Relaxed surfaces of HfC (Fm-3m)

Miller indices refer to the conventional cell with roughly a = 4.6 Å. A slab's termination, or an adsorbate's site, needn't be the most stable one. Unless it was free, the lattice is the bulk crystal's, which may come from another functional.

A (310) slab (30 C and 30 Hf atoms), relaxed in r2SCAN:
60
Lattice="4.6406 0 0 0 14.6749 0 0 0 26.0062" pbc="T T F"
Hf 0 0.235 7.594
C 2.32 0.223 7.56
C 0 2.231 8.286
C 0 9.703 8.268
Hf 2.32 9.715 8.307
Hf 2.32 2.252 8.367
C 2.32 4.398 9.02
C 2.32 11.687 9.008
Hf 0 4.373 9.104
Hf 0 11.709 9.071
Hf 2.32 13.942 9.598
C 0 13.964 9.574
C 0 6.505 9.729
Hf 2.32 6.495 9.78
Hf 0 8.747 10.304
C 2.32 8.768 10.292
Hf 0 1.475 10.504
C 2.32 1.478 10.461
Hf 2.32 3.635 11.245
C 0 3.65 11.206
C 0 11.032 11.153
Hf 2.32 11.034 11.19
Hf 0 5.875 11.918
C 2.32 5.881 11.891
Hf 0 13.202 11.917
C 2.32 13.2 11.903
C 0 8.075 12.6
Hf 2.32 8.079 12.592
C 0 0.733 12.652
Hf 2.32 0.73 12.653
Hf 0 2.927 13.414
C 2.32 2.931 13.406
Hf 0 10.276 13.353
C 2.32 10.273 13.354
C 0 5.125 14.115
Hf 2.32 5.131 14.088
C 0 12.481 14.103
Hf 2.32 12.479 14.089
Hf 0 7.371 14.761
C 2.32 7.356 14.8
Hf 0 14.647 14.816
C 2.32 14.649 14.853
C 0 9.528 15.545
Hf 2.32 9.531 15.502
C 0 2.238 15.714
Hf 2.32 2.259 15.702
Hf 0 4.511 16.226
C 2.32 4.502 16.277
Hf 0 11.739 16.408
C 2.32 11.717 16.432
Hf 2.32 6.633 16.902
Hf 2.32 13.972 16.935
C 0 6.608 16.986
C 0 13.994 16.998
Hf 0 8.754 17.639
Hf 0 1.291 17.699
C 2.32 1.303 17.738
C 2.32 8.775 17.72
C 0 10.783 18.446
Hf 2.32 10.771 18.412

A (310) slab (15 C and 15 Hf atoms), relaxed in r2SCAN:
30
Lattice="4.6406 0 0 0 7.3374 0 0 0 25.2724" pbc="T T F"
C 2.32 0.191 7.544
Hf 0 0.207 7.585
C 0 2.211 8.278
Hf 2.32 2.22 8.369
C 2.32 4.341 9.003
Hf 0 4.32 9.065
C 0 6.597 9.575
Hf 2.32 6.574 9.598
C 2.32 1.463 10.445
Hf 0 1.455 10.49
C 0 3.674 11.17
Hf 2.32 3.665 11.211
Hf 0 5.869 11.885
C 2.32 5.868 11.886
C 0 0.734 12.636
Hf 2.32 0.734 12.636
Hf 0 2.936 13.387
C 2.32 2.937 13.386
C 0 5.13 14.103
Hf 2.32 5.14 14.062
Hf 0 0.013 14.783
C 2.32 0.005 14.827
C 0 2.208 15.698
Hf 2.32 2.231 15.675
Hf 0 4.485 16.207
C 2.32 4.464 16.27
Hf 2.32 6.585 16.904
C 0 6.594 16.994
Hf 0 1.261 17.688
C 2.32 1.277 17.729

A (110) slab (20 C and 20 Hf atoms), relaxed in r2SCAN:
40
Lattice="4.6406 0 0 0 6.5628 0 0 0 31.407" pbc="T T F"
Hf 0 0 7.695
C 2.32 0 7.663
C 0 1.568 9.134
C 0 4.995 9.134
Hf 2.32 1.545 9.209
Hf 2.32 5.017 9.209
Hf 0 3.281 10.676
C 2.32 3.281 10.692
C 2.32 0 10.793
Hf 0 0 10.863
C 0 1.641 12.418
Hf 2.32 1.648 12.441
C 0 4.922 12.418
Hf 2.32 4.914 12.441
C 2.32 3.281 14.048
Hf 0 0 14.075
C 2.32 0 14.061
Hf 0 3.281 14.055
C 0 1.645 15.704
Hf 2.32 1.639 15.704
C 0 4.918 15.704
Hf 2.32 4.924 15.704
Hf 0 0 17.332
C 2.32 0 17.346
Hf 0 3.281 17.352
C 2.32 3.281 17.359
C 0 1.641 18.989
Hf 2.32 1.648 18.966
C 0 4.922 18.989
Hf 2.32 4.914 18.966
Hf 0 0 20.544
C 2.32 0 20.614
Hf 0 3.281 20.731
C 2.32 3.281 20.715
Hf 2.32 1.545 22.198
Hf 2.32 5.017 22.198
C 0 1.568 22.273
C 0 4.995 22.273
Hf 0 0 23.712
C 2.32 0 23.744
